Relaxed structures from a DFT study of interstitial C at the coincidence interface of CoAl(110) with Si-terminated 3C-SiC(111)

They can include metastable forms and reference structures, such as a clean host or a free molecule. Learned potentials proposed many of the starting structures, and made any amorphous part.

A periodic cell (Al56C45Co56Si44), relaxed in r2SCAN with the first 38 atoms held:
201
Lattice="0 7.9847 0 -11.2921 0 0 0.1708 -0.1294 24.3483" pbc="T T T"
Si 0.105 0.045 20.865
Si -2.944 0.818 20.909
Si -6.07 1.523 20.889
Si -9.134 2.209 20.886
Si -0.865 2.932 20.891
Si -3.974 3.649 20.881
Si -7.078 4.422 20.903
Si -10.122 5.13 20.873
Si -1.914 5.816 20.918
Si -8.123 7.303 20.899
Si -5.025 6.6 21.01
C -8.781 3.946 21.422
C -7.77 1.037 21.523
C -10.834 1.752 21.477
C -2.584 2.525 21.512
C -5.688 3.203 21.549
C -0.515 4.695 21.541
C -9.86 6.859 21.543
C -1.639 7.537 21.529
C -4.68 0.401 21.557
C -6.773 6.158 21.57
C -3.655 5.357 21.682
Al -9.372 -0.124 23.339
Co -5.13 1.89 23.32
Co -10.761 5.861 23.276
Co -2.365 6.054 23.301
Al -6.524 7.85 23.35
Al -3.747 -0.022 23.426
Al -0.927 0.012 23.413
Co -7.895 1.794 23.425
Al -9.284 3.845 23.379
Al -6.412 3.842 23.447
Al -0.85 3.897 23.417
Al -3.637 3.96 23.441
Co -7.697 5.817 23.408
Co -10.766 1.88 23.47
Co -2.351 2.011 23.466
Co -5.023 5.9 23.478
Co -10.919 0.008 1.029
Co -8.105 -0.004 1.036
Co -5.293 0.042 1.04
Co -2.461 0.062 1.046
Al -9.505 2.003 1.017
Al -6.68 2.002 1.022
Al -3.878 2.039 1.038
Al -1.048 2.043 1.037
Co -10.915 4.032 1.026
Co -8.082 3.984 1.025
Al -9.497 5.997 0.953
Al -6.664 6.002 1.048
Al -3.85 6.043 1.048
Al -1.043 6.042 0.972
Co -5.247 3.999 1.063
Co -2.442 4.068 1.066
Al -9.516 0.011 3.009
Al -6.7 0.017 3.021
Al -3.869 0.029 3.027
Al -1.038 0.023 3.016
Co -10.924 2.02 3.025
Co -8.108 2.011 3.026
Co -5.281 2.015 3.033
Co -2.45 2.024 3.035
Al -9.512 4.012 3.01
Al -6.692 4.005 3.023
Al -3.859 4.02 3.036
Al -1.035 4.027 3.021
Co -10.919 6.009 3.002
Co -8.107 5.997 3.015
Co -5.278 6.01 3.033
Co -2.447 6.026 3.022
Co -10.929 0.017 5.013
Co -8.114 0.015 5.009
Co -5.287 0.015 5.009
Co -2.456 0.016 5.015
Al -9.523 2.011 5.019
Al -6.7 2.012 5.016
Al -3.871 2.013 5.021
Al -1.048 2.012 5.023
Co -10.929 4.009 5.014
Co -8.113 4.008 5.013
Co -5.285 4.008 5.014
Co -2.455 4.009 5.015
Al -9.522 6.004 5.009
Al -6.702 6.002 5.01
Al -3.868 6.005 5.012
Al -1.042 6.007 5.011
Al -9.537 0.012 7.012
Al -6.699 0.014 6.986
Al -3.884 0.011 6.987
Al -1.048 0.01 7.015
Co -10.941 2.009 7.02
Co -8.118 2.012 7.005
Co -5.291 2.012 7.005
Co -2.469 2 7.019
Al -9.528 4.006 7.011
Al -6.708 4.006 7.001
Al -3.875 3.997 7.003
Al -1.056 3.997 7.012
Co -10.935 5.996 7.009
Co -8.114 6.005 7.001
Co -5.291 5.994 6.993
Co -2.465 5.992 6.993
Co -8.09 0.02 8.945
Co -5.294 0.008 8.947
Co -2.506 -0.007 8.949
Co -10.948 0 9.01
Al -9.546 2.009 9.023
Al -6.705 2.011 9.013
Co -10.949 3.991 8.999
Co -8.12 4.023 8.98
Co -5.297 3.996 8.968
Co -2.476 3.976 8.982
Al -9.5 6 9.027
Al -6.706 6.003 9.02
Al -3.892 5.991 8.997
Al -1.057 5.987 9.003
Al -3.884 1.994 9.053
Al -1.095 1.991 9.059
Al -6.7 3.992 10.935
Al -3.913 4.041 10.935
Co -2.447 5.926 10.937
Co -10.878 6.043 10.949
Al -9.244 0.039 10.974
Al -6.653 0.016 10.968
Al -3.962 -0.045 11.001
Al -1.387 -0.028 11.001
Co -11.034 1.915 11.014
Co -5.343 1.984 11.028
Co -8.177 2.075 10.973
Al -9.554 3.994 10.983
Al -1.051 4.026 10.993
Co -5.282 6.002 10.99
Co -8.044 6.01 11.109
Co -2.579 1.999 11.201
C -10.952 7.886 11.71
Si -9.003 2.101 13.223
Si -1.943 5.752 13.217
Si -5.96 1.399 13.262
Si -0.833 2.77 13.329
Si -10.133 5.07 13.318
Si -4.982 6.401 13.265
Si -2.872 0.683 13.373
Si -3.943 3.495 13.415
Si -7.046 4.346 13.404
Si -8.031 7.086 13.363
Si -11.075 7.897 13.496
C -4.609 0.168 13.933
C -7.676 0.873 13.932
C -0.556 4.542 13.913
C -10.735 1.653 14
C -2.556 2.368 14.042
C -5.682 3.104 14
C -8.761 3.832 13.958
C -3.612 5.247 13.978
C -1.542 7.443 13.994
C -6.656 6.008 14.075
C -9.744 6.708 14.077
Si -7.704 0.913 15.847
Si -0.545 4.556 15.833
Si -4.63 0.193 15.85
Si -10.776 1.669 15.876
Si -2.574 2.381 15.909
Si -5.674 3.113 15.889
Si -8.755 3.836 15.857
Si -3.611 5.278 15.869
Si -6.675 6.012 15.923
Si -9.757 6.718 15.922
Si -1.566 7.457 15.878
C -9.424 0.468 16.499
C -1.212 1.197 16.5
C -4.304 1.919 16.494
C -7.391 2.644 16.48
C -10.467 3.391 16.487
C -2.249 4.105 16.502
C -5.318 4.826 16.532
C -8.395 5.539 16.529
C -0.208 6.267 16.494
C -3.281 6.999 16.51
C -6.34 7.733 16.522
Si -9.445 0.493 18.376
Si -1.229 1.22 18.381
Si -4.314 1.934 18.384
Si -7.396 2.663 18.372
Si -10.466 3.4 18.37
Si -2.249 4.116 18.381
Si -5.327 4.848 18.411
Si -8.412 5.56 18.397
Si -0.218 6.284 18.378
Si -3.29 7.018 18.409
Si -6.359 7.749 18.411
C 0.115 0.023 18.987
C -2.947 0.759 19.013
C -6.032 1.487 19.009
C -9.109 2.207 18.987
C -0.887 2.948 18.999
C -3.968 3.662 19.011
C -7.038 4.38 19.02
C -10.138 5.122 18.996
C -1.937 5.824 19.03
C -8.092 7.289 19.018
C -4.998 6.563 19.086

A periodic cell (Al56C45Co56Si44), relaxed in r2SCAN with the first 38 atoms held:
201
Lattice="0 7.9847 0 -11.2921 0 0 0.1708 -0.1294 24.3483" pbc="T T T"
Si 0.105 0.045 20.865
Si -2.944 0.818 20.909
Si -6.07 1.523 20.889
Si -9.134 2.209 20.886
Si -0.865 2.932 20.891
Si -3.974 3.649 20.881
Si -7.078 4.422 20.903
Si -10.122 5.13 20.873
Si -1.914 5.816 20.918
Si -8.123 7.303 20.899
Si -5.025 6.6 21.01
C -8.781 3.946 21.422
C -7.77 1.037 21.523
C -10.834 1.752 21.477
C -2.584 2.525 21.512
C -5.688 3.203 21.549
C -0.515 4.695 21.541
C -9.86 6.859 21.543
C -1.639 7.537 21.529
C -4.68 0.401 21.557
C -6.773 6.158 21.57
C -3.655 5.357 21.682
Al -9.372 -0.124 23.339
Co -5.13 1.89 23.32
Co -10.761 5.861 23.276
Co -2.365 6.054 23.301
Al -6.524 7.85 23.35
Al -3.747 -0.022 23.426
Al -0.927 0.012 23.413
Co -7.895 1.794 23.425
Al -9.284 3.845 23.379
Al -6.412 3.842 23.447
Al -0.85 3.897 23.417
Al -3.637 3.96 23.441
Co -7.697 5.817 23.408
Co -10.766 1.88 23.47
Co -2.351 2.011 23.466
Co -5.023 5.9 23.478
Co -10.933 0 1.029
Co -5.305 0.034 1.04
Co -2.474 0.054 1.046
Al -9.517 1.995 1.017
Al -6.692 1.993 1.022
Al -3.89 2.031 1.038
Al -1.059 2.035 1.038
Co -10.928 4.024 1.027
Co -8.095 3.976 1.025
Al -9.51 5.99 0.953
Al -6.676 5.994 1.048
Al -3.862 6.035 1.049
Al -1.057 6.034 0.972
Co -8.118 7.971 1.035
Co -5.258 3.99 1.064
Co -2.454 4.059 1.068
Al -9.543 -0.005 3.008
Al -6.725 0.001 3.02
Al -3.893 0.014 3.03
Al -1.063 0.008 3.018
Co -10.95 2.004 3.026
Co -8.134 1.995 3.025
Co -5.304 1.999 3.033
Co -2.474 2.008 3.038
Al -9.539 3.997 3.009
Al -6.717 3.989 3.021
Al -3.882 4.004 3.038
Al -1.06 4.011 3.024
Co -10.946 5.994 3.003
Co -8.135 5.981 3.013
Co -5.301 5.994 3.032
Co -2.472 6.011 3.025
Co -10.969 -0.007 5.016
Co -8.155 -0.008 5.006
Co -5.324 -0.009 5.011
Co -2.49 -0.006 5.022
Al -9.565 1.988 5.016
Al -6.737 1.988 5.012
Al -3.904 1.989 5.023
Al -1.084 1.99 5.029
Co -10.969 3.987 5.017
Co -8.153 3.984 5.008
Co -5.322 3.985 5.009
Co -2.489 3.987 5.021
Al -9.563 5.981 5.01
Al -6.746 5.98 5
Al -3.902 5.984 5.015
Al -1.078 5.985 5.017
Al -9.581 -0.019 7.008
Al -6.759 -0.015 6.985
Al -3.923 -0.017 6.997
Al -1.103 -0.02 7.03
Co -10.989 1.974 7.027
Co -8.174 1.981 6.996
Co -5.338 1.978 6.999
Co -2.51 1.974 7.034
Al -9.579 3.977 7.003
Al -6.76 3.972 6.987
Al -3.925 3.967 6.997
Al -1.1 3.97 7.027
Co -10.983 5.971 7.021
Co -8.166 5.974 7
Co -5.358 5.965 6.974
Co -2.507 5.965 7.006
Co -5.368 -0.021 8.934
Al -4.016 5.958 8.924
Co -8.171 -0.012 8.959
Al -3.937 1.95 9.042
Al -9.615 1.963 9.035
Al -6.787 1.964 8.994
Co -5.374 3.941 8.95
Co -10.98 3.969 9
Co -8.18 3.975 8.961
Co -2.543 3.959 9.006
Al -9.549 5.966 9.045
Al -6.778 5.967 9.021
Al -1.104 5.951 9.049
Co -10.994 7.933 9.023
Co -2.548 7.93 9.008
Al -1.124 1.946 9.08
Al -6.783 3.943 10.921
Al -4.044 3.924 10.92
Al -1.102 3.934 10.935
Co -2.793 5.953 10.861
Al -9.532 -0.02 10.978
Al -6.769 -0.028 10.959
Al -4.06 -0.019 10.988
Co -5.452 1.923 10.982
Co -8.264 1.968 10.981
Al -9.53 3.913 10.986
Co -5.357 5.967 10.99
Al -1.132 7.896 10.991
Co -8.097 6.008 11.114
Co -11.087 1.925 11.166
Co -2.595 1.888 11.179
Co -10.732 5.895 11.165
C -1.211 5.883 11.608
Si -5.93 1.42 13.236
Si -8.971 2.105 13.22
Si -2.853 0.697 13.342
Si -0.781 2.793 13.341
Si -10.088 5.078 13.319
Si -4.941 6.419 13.251
Si -7.989 7.103 13.327
Si -11.045 -0.049 13.401
Si -3.882 3.522 13.398
Si -6.999 4.368 13.384
Si -1.801 5.744 13.432
C -4.579 0.186 13.924
C -7.636 0.889 13.924
C -8.719 3.843 13.949
C -10.694 1.66 13.994
C -2.507 2.375 14.032
C -5.629 3.126 13.983
C -0.477 4.527 14.012
C -3.539 5.274 13.972
C -9.714 6.752 14.037
C -1.493 7.484 13.993
C -6.617 6.025 14.066
Si -4.605 0.207 15.841
Si -7.67 0.926 15.837
Si -8.72 3.844 15.848
Si -10.742 1.671 15.882
Si -2.544 2.389 15.905
Si -5.638 3.126 15.873
Si -0.498 4.55 15.888
Si -3.574 5.293 15.876
Si -6.645 6.027 15.911
Si -9.735 6.748 15.904
Si -1.523 7.486 15.892
C -9.393 0.482 16.497
C -1.179 1.215 16.508
C -4.275 1.929 16.487
C -7.357 2.657 16.471
C -10.425 3.387 16.502
C -2.22 4.11 16.512
C -5.287 4.839 16.522
C -8.374 5.555 16.507
C -0.176 6.282 16.498
C -3.247 7.017 16.502
C -6.313 7.744 16.517
Si -9.425 0.498 18.377
Si -1.21 1.23 18.388
Si -4.297 1.941 18.381
Si -7.376 2.669 18.367
Si -10.441 3.399 18.381
Si -2.236 4.12 18.388
Si -5.31 4.856 18.406
Si -8.398 5.57 18.386
Si -0.198 6.293 18.383
Si -3.272 7.028 18.407
Si -6.342 7.756 18.408
C 0.133 0.03 18.988
C -2.932 0.767 19.011
C -6.016 1.492 19.005
C -9.087 2.21 18.989
C -0.87 2.955 19.001
C -3.956 3.667 19.011
C -7.024 4.389 19.012
C -10.122 5.127 18.993
C -1.922 5.831 19.027
C -8.076 7.294 19.014
C -4.983 6.57 19.081

A periodic cell (Al56C45Co56Si44), relaxed in r2SCAN with the first 38 atoms held:
201
Lattice="0 7.9847 0 -11.2921 0 0 0.1708 -0.1294 24.3483" pbc="T T T"
Si 0.105 0.045 20.865
Si -2.944 0.818 20.909
Si -6.07 1.523 20.889
Si -9.134 2.209 20.886
Si -0.865 2.932 20.891
Si -3.974 3.649 20.881
Si -7.078 4.422 20.903
Si -10.122 5.13 20.873
Si -1.914 5.816 20.918
Si -8.123 7.303 20.899
Si -5.025 6.6 21.01
C -8.781 3.946 21.422
C -7.77 1.037 21.523
C -10.834 1.752 21.477
C -2.584 2.525 21.512
C -5.688 3.203 21.549
C -0.515 4.695 21.541
C -9.86 6.859 21.543
C -1.639 7.537 21.529
C -4.68 0.401 21.557
C -6.773 6.158 21.57
C -3.655 5.357 21.682
Al -9.372 -0.124 23.339
Co -5.13 1.89 23.32
Co -10.761 5.861 23.276
Co -2.365 6.054 23.301
Al -6.524 7.85 23.35
Al -3.747 -0.022 23.426
Al -0.927 0.012 23.413
Co -7.895 1.794 23.425
Al -9.284 3.845 23.379
Al -6.412 3.842 23.447
Al -0.85 3.897 23.417
Al -3.637 3.96 23.441
Co -7.697 5.817 23.408
Co -10.766 1.88 23.47
Co -2.351 2.011 23.466
Co -5.023 5.9 23.478
Co -10.919 0.028 1.034
Co -8.104 0.017 1.041
Co -5.293 0.063 1.044
Al -9.505 2.024 1.021
Al -6.679 2.022 1.027
Al -3.878 2.06 1.042
Al -1.048 2.063 1.041
Co -8.082 4.004 1.029
Co -10.915 4.052 1.029
Al -9.496 6.017 0.958
Al -1.043 6.062 0.976
Co -2.462 0.082 1.051
Co -5.247 4.02 1.069
Co -2.443 4.09 1.07
Al -6.664 6.024 1.052
Al -3.851 6.064 1.052
Al -9.515 0.051 3.016
Al -6.699 0.056 3.031
Al -3.87 0.069 3.037
Al -1.039 0.062 3.023
Co -10.924 2.059 3.031
Co -8.107 2.051 3.034
Co -5.279 2.054 3.043
Co -2.452 2.064 3.044
Al -6.691 4.044 3.033
Al -9.511 4.052 3.016
Al -3.86 4.06 3.045
Al -1.036 4.066 3.028
Co -10.919 6.048 3.009
Co -8.105 6.036 3.025
Co -5.278 6.05 3.044
Co -2.449 6.065 3.031
Co -10.93 0.075 5.02
Co -8.112 0.072 5.021
Co -5.285 0.073 5.03
Co -2.457 0.075 5.029
Al -9.522 2.071 5.026
Al -6.697 2.069 5.03
Al -3.87 2.07 5.037
Al -1.05 2.072 5.031
Co -10.929 4.068 5.023
Co -8.111 4.066 5.026
Co -5.284 4.065 5.031
Co -2.457 4.067 5.029
Al -9.523 6.062 5.017
Al -6.701 6.062 5.025
Al -3.866 6.064 5.028
Al -1.043 6.065 5.022
Al -9.532 0.092 7.015
Al -6.702 0.09 7.012
Al -3.874 0.086 7.02
Al -1.055 0.088 7.021
Co -10.944 2.086 7.028
Co -8.118 2.088 7.018
Co -5.287 2.082 7.033
Co -2.465 2.08 7.043
Al -9.529 4.086 7.017
Al -6.705 4.081 7.015
Al -3.875 4.073 7.023
Al -1.052 4.079 7.021
Co -10.934 6.081 7.023
Co -8.12 6.082 7.02
Co -5.286 6.071 7.018
Co -2.462 6.071 7.017
Co -10.95 0.108 9.009
Co -8.124 0.122 8.982
Co -5.284 0.093 8.995
Co -2.473 0.081 8.999
Al -9.568 2.114 9.02
Al -6.709 2.102 9.023
Co -10.943 4.115 9.003
Co -8.125 4.115 8.993
Co -5.301 4.082 9.004
Co -2.464 4.078 8.996
Al -6.715 6.102 9.007
Al -3.887 6.079 9.029
Al -1.036 6.092 9.04
Al -3.867 2.084 9.082
Al -1.078 2.093 9.084
Al -9.516 6.113 9.065
Al -6.709 0.231 10.939
Al -6.735 4.025 10.941
Al -3.887 4.142 10.943
Al -3.895 0.058 10.998
Al -1.09 0.072 10.997
Al -9.521 0.16 10.962
Co -8.256 2.158 10.984
Al -9.537 4.134 10.968
Al -1.066 4.14 10.996
Co -2.421 6.059 10.982
Co -11.036 2.139 11.091
Co -5.309 2.104 11.089
Co -10.861 6.149 11.142
Co -5.375 6.133 11.081
Co -7.999 6.271 11.148
Co -2.496 2.039 11.225
C -6.703 5.519 12.348
Si -9.028 2.067 13.174
Si -1.935 5.724 13.213
Si -2.846 0.657 13.342
Si -5.933 1.363 13.273
Si -0.837 2.747 13.275
Si -10.175 5.056 13.3
Si -4.884 6.422 13.275
Si -8.089 7.128 13.33
Si -3.937 3.444 13.379
Si -11.099 7.798 13.351
Si -7.036 4.121 13.533
C -7.671 0.867 13.929
C -10.748 1.574 13.919
C -0.566 4.505 13.931
C -4.589 0.155 13.954
C -2.551 2.338 14.035
C -8.789 3.797 13.959
C -3.614 5.204 13.972
C -6.663 5.983 13.973
C -1.542 7.411 13.98
C -5.642 3.035 14.072
C -9.748 6.688 14.059
Si -7.707 0.888 15.836
Si -10.785 1.62 15.832
Si -0.555 4.525 15.83
Si -4.617 0.163 15.859
Si -2.569 2.352 15.9
Si -5.655 3.06 15.935
Si -8.774 3.799 15.86
Si -3.609 5.245 15.866
Si -6.68 5.956 15.898
Si -9.768 6.703 15.91
Si -1.555 7.433 15.868
C -9.426 0.445 16.484
C -1.209 1.169 16.49
C -4.291 1.881 16.515
C -7.393 2.615 16.482
C -10.479 3.347 16.465
C -2.254 4.076 16.501
C -5.323 4.798 16.52
C -8.398 5.511 16.498
C -0.207 6.239 16.487
C -3.273 6.967 16.502
C -6.343 7.685 16.482
Si -9.449 0.478 18.369
Si -1.225 1.203 18.376
Si -4.306 1.911 18.397
Si -7.401 2.644 18.375
Si -10.471 3.375 18.361
Si -2.251 4.099 18.381
Si -5.33 4.835 18.411
Si -8.413 5.545 18.387
Si -0.217 6.267 18.374
Si -3.284 6.999 18.407
Si -6.361 7.723 18.4
C 0.117 0.007 18.982
C -2.942 0.741 19.012
C -6.033 1.465 18.997
C -9.112 2.191 18.982
C -0.889 2.933 18.993
C -3.971 3.648 19.007
C -7.04 4.367 19.012
C -10.138 5.103 18.981
C -1.935 5.808 19.026
C -8.093 7.274 19.006
C -4.998 6.55 19.077

A periodic cell (Al56C45Co56Si44, net moment 4.5 μB), relaxed in r2SCAN with the first 38 atoms held:
201
Lattice="0 7.9847 0 -11.2921 0 0 0.1708 -0.1294 24.3483" pbc="T T T"
Si 0.105 0.045 20.865
Si -2.944 0.818 20.909
Si -6.07 1.523 20.889
Si -9.134 2.209 20.886
Si -0.865 2.932 20.891
Si -3.974 3.649 20.881
Si -7.078 4.422 20.903
Si -10.122 5.13 20.873
Si -1.914 5.816 20.918
Si -8.123 7.303 20.899
Si -5.025 6.6 21.01
C -8.781 3.946 21.422
C -7.77 1.037 21.523
C -10.834 1.752 21.477
C -2.584 2.525 21.512
C -5.688 3.203 21.549
C -0.515 4.695 21.541
C -9.86 6.859 21.543
C -1.639 7.537 21.529
C -4.68 0.401 21.557
C -6.773 6.158 21.57
C -3.655 5.357 21.682
Al -9.372 -0.124 23.339
Co -5.13 1.89 23.32
Co -10.761 5.861 23.276
Co -2.365 6.054 23.301
Al -6.524 7.85 23.35
Al -3.747 -0.022 23.426
Al -0.927 0.012 23.413
Co -7.895 1.794 23.425
Al -9.284 3.845 23.379
Al -6.412 3.842 23.447
Al -0.85 3.897 23.417
Al -3.637 3.96 23.441
Co -7.697 5.817 23.408
Co -10.766 1.88 23.47
Co -2.351 2.011 23.466
Co -5.023 5.9 23.478
Co -10.911 -0.001 1.028
Co -5.288 0.011 1.043
Co -2.452 0.051 1.043
Al -9.49 1.98 1.026
Al -6.665 1.983 1.032
Co -10.905 4.001 1.025
Co -8.069 3.97 1.02
Al -9.495 5.982 0.963
Al -1.033 6.02 0.977
Co -8.09 7.955 1.026
Al -3.878 2.018 1.055
Al -1.037 2.023 1.054
Co -5.225 3.998 1.065
Co -2.434 4.03 1.063
Al -6.651 5.976 1.08
Al -3.829 6.025 1.068
Al -3.854 -0.007 3.033
Al -1.016 -0.011 3.017
Co -10.897 1.982 3.028
Co -8.086 1.976 3.024
Co -5.265 1.981 3.038
Co -2.432 1.987 3.043
Al -9.49 3.975 3.01
Al -6.67 3.971 3.029
Al -3.838 3.984 3.043
Al -1.016 3.988 3.021
Co -10.9 5.974 2.998
Co -8.088 5.96 3.022
Co -2.425 5.99 3.026
Al -9.494 7.96 3.007
Al -6.68 7.964 3.026
Co -5.254 5.974 3.052
Al -9.495 1.957 5.019
Al -6.677 1.958 5.017
Al -3.84 1.958 5.023
Al -1.009 1.957 5.021
Co -10.895 3.951 5.007
Co -8.087 3.954 5.013
Co -5.258 3.952 5.022
Co -2.421 3.956 5.016
Al -9.491 5.948 5.006
Al -6.676 5.948 5.016
Al -3.839 5.953 5.019
Al -1.01 5.953 5.006
Co -10.898 7.948 5.009
Co -8.088 7.945 5.01
Co -5.259 7.949 5.019
Co -2.423 7.949 5.015
Co -10.9 1.926 7.041
Co -8.091 1.936 7.004
Co -5.258 1.935 6.995
Co -2.412 1.93 7.01
Al -9.489 3.928 7.007
Al -6.682 3.932 6.999
Al -3.835 3.93 6.995
Al -1.002 3.927 6.994
Co -10.889 5.921 6.994
Co -8.082 5.928 7.014
Co -5.26 5.929 6.999
Co -2.419 5.927 6.993
Al -9.492 7.92 7.008
Al -6.673 7.924 6.998
Al -3.834 7.923 6.997
Al -1.009 7.918 7.006
Al -6.692 1.914 8.98
Al -3.835 1.898 8.972
Co -10.893 3.888 8.992
Co -8.099 3.904 9.004
Co -5.266 3.907 8.954
Co -2.388 3.879 8.958
Al -9.473 5.896 9.038
Al -6.677 5.897 9.027
Al -3.83 5.907 8.975
Al -0.983 5.888 8.999
Co -10.895 7.888 9.01
Co -8.078 7.905 8.985
Co -5.256 7.901 8.96
Co -2.409 7.887 8.986
Al -9.504 1.9 9.057
Al -1.009 1.886 9.087
Al -3.81 4.031 10.841
Al -6.635 7.838 10.949
Co -5.301 1.803 10.965
Al -9.487 3.864 10.984
Al -6.634 3.857 10.955
Al -1.022 3.874 10.979
Co -2.333 5.842 10.952
Co -5.243 5.898 11.009
Al -3.837 7.744 10.962
Al -9.465 7.849 10.96
Al -1.044 7.812 11.006
Co -2.573 1.756 11.13
Co -8.126 1.875 11.062
Co -10.826 5.843 11.065
Co -8.026 5.91 11.154
Co -10.929 1.794 11.597
C -4.028 2.52 12.038
Si -1.957 5.764 13.219
Si -5.933 1.461 13.26
Si -9.034 2.15 13.268
Si -10.171 5.083 13.29
Si -4.993 6.43 13.283
Si -8.039 7.128 13.334
Si -2.888 0.754 13.373
Si -0.914 2.848 13.429
Si -7.051 4.372 13.407
Si -11.131 7.908 13.389
Si -3.976 3.504 13.596
C -4.62 0.207 13.939
C -7.686 0.92 13.897
C -10.78 1.675 13.932
C -8.786 3.871 13.964
C -0.575 4.591 13.967
C -3.628 5.275 14.007
C -9.771 6.759 14.012
C -1.571 7.472 13.977
C -5.734 3.14 14.085
C -6.679 6.045 14.071
C -2.549 2.394 14.175
Si -7.715 0.952 15.837
Si -4.643 0.225 15.852
Si -10.803 1.683 15.864
Si -5.708 3.14 15.935
Si -8.776 3.864 15.86
Si -0.566 4.586 15.862
Si -3.626 5.311 15.896
Si -6.694 6.042 15.918
Si -9.784 6.757 15.887
Si -1.575 7.481 15.872
Si -2.579 2.4 15.991
C -9.441 0.499 16.471
C -1.211 1.205 16.523
C -4.324 1.941 16.527
C -7.422 2.671 16.503
C -10.488 3.402 16.477
C -2.262 4.137 16.54
C -5.339 4.858 16.548
C -8.423 5.574 16.508
C -0.217 6.297 16.495
C -3.291 7.032 16.516
C -6.359 7.764 16.512
Si -9.454 0.507 18.368
Si -1.225 1.226 18.396
Si -4.326 1.949 18.402
Si -7.413 2.68 18.386
Si -10.478 3.407 18.37
Si -2.259 4.136 18.403
Si -5.339 4.87 18.42
Si -8.429 5.581 18.385
Si -0.223 6.301 18.38
Si -3.297 7.04 18.415
Si -6.37 7.767 18.407
C 0.119 0.033 18.99
C -2.95 0.779 19.02
C -6.044 1.501 19.014
C -9.12 2.218 18.99
C -0.894 2.956 19.003
C -3.979 3.677 19.019
C -7.054 4.403 19.019
C -10.148 5.13 18.99
C -1.943 5.845 19.037
C -8.099 7.303 19.01
C -5.007 6.582 19.086
